Relaxed structures from a DFT study of these cases:
- the reaction Ga(hfac)* + F* + Hhfac(g) → Ga(hfac)2* + HF(g) at a top Ga atom (originally bonded to 5 F) on amorphous GaF3
- the reaction Ga(hfac)2* + F* → Ga vacancy + GaF(hfac)2(g) at a top Ga atom (originally bonded to 5 F) on amorphous GaF3
- the reaction Ga* + 3 F* → Ga vacancy + GaF3(g) at a top Ga atom (originally bonded to 5 F) on amorphous GaF3
- the reaction Ga* + 3 F* + 2 Hhfac(g) → Ga vacancy + GaF(hfac)2(g) + 2 HF(g) at a top Ga atom (originally bonded to 5 F) on amorphous GaF3
- the vacancy left by removing a top Ga atom (originally bonded to 5 F) and 3 F on amorphous GaF3
- a top Ga atom (originally bonded to 5 F) carrying 1 hfac (the surface has 1 F fewer) on amorphous GaF3
- a top Ga atom (originally bonded to 5 F) carrying 2 hfac (the surface has 2 F fewer) on amorphous GaF3

They can include metastable forms and reference structures, such as a clean host or a free molecule. Learned potentials proposed many of the starting structures, and made any amorphous part.

A slab (C10F82Ga24H2O4), relaxed in r2SCAN+rVV10 with the first 37 atoms held:
122
Lattice="11.8 0 0 0 11.8 0 0 0 30" pbc="T T F"
F 5.499 10.3 6
F 2.721 4.565 6.251
F 8.123 4.655 6.911
F 0.906 1.278 6.956
F 5.497 5.391 7.026
F 10.036 0.454 7.3
F 3.39 7.111 7.346
F 7.75 7.463 7.412
Ga 3.699 5.171 7.524
F 10.577 3.028 7.555
Ga 5.578 10.918 7.602
F 7.37 11.511 7.599
F 5.22 0.968 7.843
Ga 7.06 5.948 7.872
F 0.721 6.88 7.936
F 3.733 10.646 8.024
Ga 11.488 1.407 8.189
F 8.195 2.291 8.338
F 4.308 3.477 8.263
Ga 9.163 3.945 8.331
F 10.085 5.64 8.307
F 1.759 9.291 8.547
Ga 8.721 0.465 8.625
Ga 2.305 7.481 8.839
F 2.752 1.047 8.898
F 10.232 8.165 8.928
F 5.935 9.578 8.884
F 2.911 5.622 9.138
F 5.808 6.727 9.138
F 9.158 10.447 9.086
Ga 2.246 11.035 9.052
F 0.512 11.544 9.05
Ga 4.396 1.905 9.258
F 7.716 4.903 9.253
Ga 11.276 6.661 9.362
F 0.51 2.511 9.515
F 10.194 1.097 9.606
F 3.753 8.176 9.826
F 0.243 5.069 9.924
F 9.866 3.629 10.013
F 4.716 0.145 10.149
F 1.03 7.471 10.224
Ga 5.626 8.228 10.231
Ga 9.238 9.031 10.217
F 7.798 0.524 10.333
F 5.945 2.241 10.318
F 7.593 8.18 10.325
F 3.444 2.777 10.622
F 10.051 6.687 10.829
F 2.725 10.673 10.807
Ga 11.509 3.533 10.894
F 10.926 9.137 11.089
F 5.305 9.656 11.384
F 5.775 4.689 11.481
F 1.5 1.104 11.641
F 8.087 3.125 11.671
F 2.855 5.946 11.678
F 5.327 7.161 11.747
F 8.77 10.068 11.68
Ga 7.121 1.507 11.803
F 1.351 3.77 11.755
Ga 4.36 11.232 11.833
F 11.005 2.118 12.021
F 6.074 0.046 12.347
Ga 2.643 2.533 12.313
F 10.688 4.543 12.252
F 8.261 5.724 12.32
F 11.175 11.342 12.254
Ga 4.519 5.6 12.547
F 0.116 6.828 12.544
F 3.812 1.083 12.606
Ga 7.147 4.306 12.84
Ga 10.085 6.227 12.761
F 2.128 8.333 12.813
Ga 10.347 9.737 12.791
F 3.696 3.883 13.03
F 9.566 8.044 13.002
Ga 0.244 0.979 13.086
F 8.406 0.953 13.146
F 6.232 2.616 13.071
Ga 1.83 6.5 13.177
F 3.581 10.373 13.268
F 1.481 2.236 13.797
F 5.837 5.288 13.816
F 0.046 9.328 13.839
F 3.623 6.566 13.882
Ga 1.918 9.754 14
F 1.383 11.506 13.975
F 9.376 10.467 14.138
F 1.34 5.284 14.305
F 10.796 0.97 14.453
O 8.051 4.144 14.488
F 10.157 5.94 14.495
F 7.656 6.944 14.663
Ga 8.993 0.391 14.92
F 5.488 9.231 14.9
O 7.222 11.537 15.269
C 8.261 4.774 15.558
F 2.325 9.122 15.55
O 8.731 2.025 15.779
C 7.773 6.229 15.776
F 4.678 11.046 15.781
C 5.546 10.05 15.966
C 6.979 10.593 16.081
F 6.564 6.178 16.366
O 9.776 11.278 16.456
F 8.593 6.884 16.61
C 9.067 2.814 16.709
C 8.837 4.174 16.681
F 5.179 9.357 17.043
C 7.844 9.987 16.981
C 9.18 10.367 17.091
F 10.99 8.902 17.346
H 9.076 4.776 17.541
H 7.474 9.187 17.601
F 10.909 1.69 17.665
C 9.716 2.21 17.964
C 10.103 9.609 18.056
F 8.934 1.233 18.457
F 9.429 8.764 18.846
F 10.77 10.467 18.831
F 9.889 3.116 18.93

A slab (C10F82Ga24H2O4), relaxed in r2SCAN+rVV10 with the first 37 atoms held:
122
Lattice="11.8 0 0 0 11.8 0 0 0 30" pbc="T T F"
F 5.499 10.3 6
F 2.721 4.565 6.251
F 8.123 4.655 6.911
F 0.906 1.278 6.956
F 5.497 5.391 7.026
F 10.036 0.454 7.3
F 3.39 7.111 7.346
F 7.75 7.463 7.412
Ga 3.699 5.171 7.524
F 10.577 3.028 7.555
Ga 5.578 10.918 7.602
F 7.37 11.511 7.599
F 5.22 0.968 7.843
Ga 7.06 5.948 7.872
F 0.721 6.88 7.936
F 3.733 10.646 8.024
Ga 11.488 1.407 8.189
F 8.195 2.291 8.338
F 4.308 3.477 8.263
Ga 9.163 3.945 8.331
F 10.085 5.64 8.307
F 1.759 9.291 8.547
Ga 8.721 0.465 8.625
Ga 2.305 7.481 8.839
F 2.752 1.047 8.898
F 10.232 8.165 8.928
F 5.935 9.578 8.884
F 2.911 5.622 9.138
F 5.808 6.727 9.138
F 9.158 10.447 9.086
Ga 2.246 11.035 9.052
F 0.512 11.544 9.05
Ga 4.396 1.905 9.258
F 7.716 4.903 9.253
Ga 11.276 6.661 9.362
F 0.51 2.511 9.515
F 10.194 1.097 9.606
F 3.752 8.177 9.826
F 0.24 5.069 9.929
F 9.863 3.625 10.014
F 4.716 0.147 10.153
F 1.029 7.472 10.223
Ga 5.627 8.225 10.23
Ga 9.235 9.032 10.219
F 7.796 0.528 10.327
F 5.944 2.244 10.318
F 7.595 8.175 10.323
F 3.448 2.779 10.623
F 10.035 6.677 10.822
F 2.73 10.668 10.807
Ga 11.504 3.532 10.897
F 10.908 9.123 11.105
F 5.331 9.658 11.377
F 5.767 4.684 11.491
F 1.5 1.109 11.603
F 8.073 3.143 11.673
F 2.841 5.93 11.675
F 5.311 7.158 11.746
F 8.755 10.078 11.675
Ga 7.125 1.515 11.798
F 1.345 3.766 11.759
Ga 4.37 11.222 11.837
F 11.002 2.115 12.023
F 11.157 11.332 12.224
F 6.082 0.052 12.346
Ga 2.643 2.524 12.307
F 10.675 4.541 12.254
F 8.243 5.724 12.341
Ga 4.506 5.594 12.546
F 0.101 6.819 12.532
F 3.799 1.061 12.61
Ga 10.067 6.234 12.745
F 2.104 8.312 12.794
Ga 10.315 9.747 12.806
Ga 7.133 4.302 12.866
Ga 0.256 0.954 13.047
F 3.686 3.874 13.033
F 9.539 8.051 12.997
F 8.447 0.977 13.111
F 6.233 2.607 13.081
Ga 1.809 6.479 13.172
F 3.619 10.305 13.256
F 1.479 2.212 13.781
F 5.812 5.279 13.825
F 0.029 9.347 13.834
F 3.6 6.555 13.879
F 1.432 11.489 13.892
Ga 1.923 9.732 13.976
F 9.323 10.486 14.144
F 1.31 5.279 14.314
F 10.847 0.882 14.441
O 8.039 4.137 14.513
F 10.148 5.977 14.485
F 7.597 6.937 14.691
Ga 9.011 0.426 14.896
O 7.167 0.091 15.276
C 8.344 4.8 15.541
F 2.297 9.113 15.538
F 4.581 11.408 15.457
O 8.932 2.079 15.777
C 7.763 6.211 15.795
F 6.56 6.051 16.377
C 6.749 11.49 16.407
O 9.64 11.281 16.491
C 9.412 2.918 16.595
C 9.103 4.26 16.583
F 8.528 6.911 16.636
C 5.237 11.68 16.587
F 5.006 1.165 16.902
F 11.31 1.65 17.204
H 9.46 4.905 17.367
C 8.88 10.886 17.412
C 7.487 10.979 17.462
F 4.74 10.915 17.561
C 10.32 2.386 17.712
F 9.751 8.893 18.291
H 6.971 10.645 18.348
F 10.858 3.366 18.438
F 9.602 1.604 18.547
C 9.613 10.198 18.576
F 10.822 10.716 18.759
F 8.926 10.301 19.721

A slab (C10F82Ga24H2O4), relaxed in r2SCAN+rVV10 with the first 37 atoms held:
122
Lattice="11.8 0 0 0 11.8 0 0 0 30" pbc="T T F"
F 5.499 10.3 6
F 2.721 4.565 6.251
F 8.123 4.655 6.911
F 0.906 1.278 6.956
F 5.497 5.391 7.026
F 10.036 0.454 7.3
F 3.39 7.111 7.346
F 7.75 7.463 7.412
Ga 3.699 5.171 7.524
F 10.577 3.028 7.555
Ga 5.578 10.918 7.602
F 7.37 11.511 7.599
F 5.22 0.968 7.843
Ga 7.06 5.948 7.872
F 0.721 6.88 7.936
F 3.733 10.646 8.024
Ga 11.488 1.407 8.189
F 8.195 2.291 8.338
F 4.308 3.477 8.263
Ga 9.163 3.945 8.331
F 10.085 5.64 8.307
F 1.759 9.291 8.547
Ga 8.721 0.465 8.625
Ga 2.305 7.481 8.839
F 2.752 1.047 8.898
F 10.232 8.165 8.928
F 5.935 9.578 8.884
F 2.911 5.622 9.138
F 5.808 6.727 9.138
F 9.158 10.447 9.086
Ga 2.246 11.035 9.052
F 0.512 11.544 9.05
Ga 4.396 1.905 9.258
F 7.716 4.903 9.253
Ga 11.276 6.661 9.362
F 0.51 2.511 9.515
F 10.194 1.097 9.606
F 3.752 8.175 9.827
F 0.242 5.069 9.925
F 9.865 3.628 10.014
F 4.716 0.145 10.149
F 1.03 7.471 10.224
Ga 5.626 8.228 10.231
Ga 9.237 9.031 10.217
F 7.799 0.525 10.333
F 5.944 2.24 10.319
F 7.593 8.179 10.324
F 3.444 2.778 10.621
F 10.049 6.685 10.828
F 2.725 10.672 10.807
Ga 11.508 3.533 10.894
F 10.924 9.135 11.09
F 5.308 9.656 11.383
F 5.775 4.688 11.483
F 1.5 1.105 11.637
F 8.085 3.127 11.674
F 2.855 5.945 11.676
F 5.326 7.161 11.747
F 8.769 10.068 11.679
Ga 7.123 1.507 11.805
F 1.35 3.771 11.755
Ga 4.361 11.232 11.833
F 11.005 2.117 12.021
F 6.075 0.046 12.347
Ga 2.644 2.533 12.311
F 10.687 4.542 12.252
F 8.259 5.723 12.326
F 11.174 11.341 12.251
Ga 4.518 5.6 12.548
F 0.114 6.827 12.541
F 3.811 1.082 12.605
Ga 7.145 4.304 12.847
Ga 10.083 6.228 12.758
F 2.125 8.331 12.812
Ga 10.345 9.737 12.792
F 3.694 3.884 13.03
F 9.565 8.044 13.002
Ga 0.246 0.977 13.082
F 8.409 0.956 13.146
F 6.231 2.615 13.073
Ga 1.828 6.499 13.173
F 3.584 10.367 13.265
F 1.481 2.234 13.795
F 5.835 5.288 13.818
F 0.045 9.33 13.839
F 3.621 6.566 13.88
Ga 1.918 9.753 13.998
F 1.388 11.506 13.967
F 9.372 10.467 14.137
F 1.337 5.287 14.305
F 10.802 0.964 14.452
O 8.047 4.139 14.494
F 10.158 5.942 14.493
F 7.653 6.942 14.671
Ga 8.997 0.393 14.923
F 5.467 9.238 14.944
O 7.222 11.553 15.27
C 8.287 4.775 15.554
F 2.324 9.128 15.552
O 8.75 2.025 15.788
C 7.784 6.223 15.781
F 4.674 11.091 15.758
C 5.529 10.091 15.983
C 6.968 10.618 16.09
F 6.578 6.152 16.375
O 9.773 11.271 16.457
F 8.597 6.887 16.614
C 9.144 2.826 16.686
C 8.908 4.185 16.658
C 7.826 10.008 16.993
F 5.146 9.439 17.08
C 9.167 10.371 17.098
F 10.954 8.879 17.352
F 11.028 1.685 17.529
H 9.188 4.796 17.499
H 7.447 9.217 17.62
C 9.871 2.236 17.904
C 10.083 9.605 18.064
F 9.11 1.287 18.477
F 10.134 3.159 18.833
F 10.768 10.455 18.829
F 9.4 8.776 18.862

A slab (C10F82Ga24H2O4), relaxed in r2SCAN+rVV10 with the first 37 atoms held:
122
Lattice="11.8 0 0 0 11.8 0 0 0 30" pbc="T T F"
F 5.499 10.3 6
F 2.721 4.565 6.251
F 8.123 4.655 6.911
F 0.906 1.278 6.956
F 5.497 5.391 7.026
F 10.036 0.454 7.3
F 3.39 7.111 7.346
F 7.75 7.463 7.412
Ga 3.699 5.171 7.524
F 10.577 3.028 7.555
Ga 5.578 10.918 7.602
F 7.37 11.511 7.599
F 5.22 0.968 7.843
Ga 7.06 5.948 7.872
F 0.721 6.88 7.936
F 3.733 10.646 8.024
Ga 11.488 1.407 8.189
F 8.195 2.291 8.338
F 4.308 3.477 8.263
Ga 9.163 3.945 8.331
F 10.085 5.64 8.307
F 1.759 9.291 8.547
Ga 8.721 0.465 8.625
Ga 2.305 7.481 8.839
F 2.752 1.047 8.898
F 10.232 8.165 8.928
F 5.935 9.578 8.884
F 2.911 5.622 9.138
F 5.808 6.727 9.138
F 9.158 10.447 9.086
Ga 2.246 11.035 9.052
F 0.512 11.544 9.05
Ga 4.396 1.905 9.258
F 7.716 4.903 9.253
Ga 11.276 6.661 9.362
F 0.51 2.511 9.515
F 10.194 1.097 9.606
F 3.746 8.182 9.823
F 0.278 5.074 9.912
F 9.901 3.66 9.994
F 4.695 0.174 10.218
F 1.001 7.475 10.226
F 7.574 8.133 10.234
Ga 5.604 8.219 10.24
Ga 9.182 9.019 10.191
F 7.796 0.51 10.329
F 5.96 2.256 10.309
F 3.48 2.796 10.638
F 10.115 6.659 10.844
F 2.764 10.615 10.783
Ga 11.544 3.558 10.876
F 10.746 9.01 11.228
F 1.507 1.173 11.359
F 5.613 4.69 11.433
F 5.351 9.673 11.399
F 8.064 3.194 11.493
F 5.275 7.16 11.746
F 8.556 9.903 11.727
Ga 7.125 1.551 11.765
F 1.339 3.76 11.807
F 8.037 5.931 11.788
F 10.984 2.112 11.916
F 2.738 5.975 11.881
Ga 4.317 11.168 11.905
F 10.758 11.318 12.109
F 10.659 4.538 12.239
Ga 2.637 2.513 12.298
F 6.049 0.137 12.387
F 3.736 1.007 12.631
Ga 7.186 4.469 12.578
Ga 4.44 5.598 12.609
F 1.891 8.351 12.585
Ga 0.233 0.791 12.703
Ga 9.814 6.124 12.668
Ga 10.073 9.691 12.878
F 1.338 11.108 12.959
F 8.483 1.085 13.052
F 6.408 2.759 13.1
F 3.723 3.819 13.075
F 11.604 6.704 13.091
F 9.342 7.867 13.211
F 3.594 10.213 13.371
Ga 1.769 6.66 13.492
F 1.478 1.935 13.665
F 5.996 5.341 13.735
F 8.709 4.925 13.773
F 11.549 9.327 13.877
F 3.713 6.621 13.967
Ga 1.733 9.619 13.979
F 10.988 0.854 14.222
F 9.115 10.574 14.188
F 1.491 5.157 14.333
Ga 9.217 0.576 14.827
F 1.754 8.006 14.938
F 4.84 0.161 15.189
O 7.41 0.464 15.438
O 1.248 10.679 15.483
F 4.484 2.252 15.621
O 9.454 2.333 15.585
C 6.723 1.475 15.777
C 5.222 1.186 15.944
C 8.523 3.07 16.019
C 7.17 2.757 16.07
F 10.138 4.819 16.105
O 10.284 11.464 16.246
H 6.459 3.508 16.377
F 3.485 9.724 16.428
F 8.078 5.354 16.528
C 9.001 4.394 16.64
C 1.311 10.614 16.746
F 4.967 0.877 17.228
C 10.9 11.616 17.32
C 2.545 9.922 17.358
C 0.383 11.138 17.635
F 2.202 8.735 17.87
F 9.212 4.178 17.953
F 8.901 0.819 18.127
F 3.077 10.657 18.342
C 10.171 0.565 18.459
F 10.778 1.731 18.71
H 0.675 11.176 18.676
F 10.168 11.646 19.589
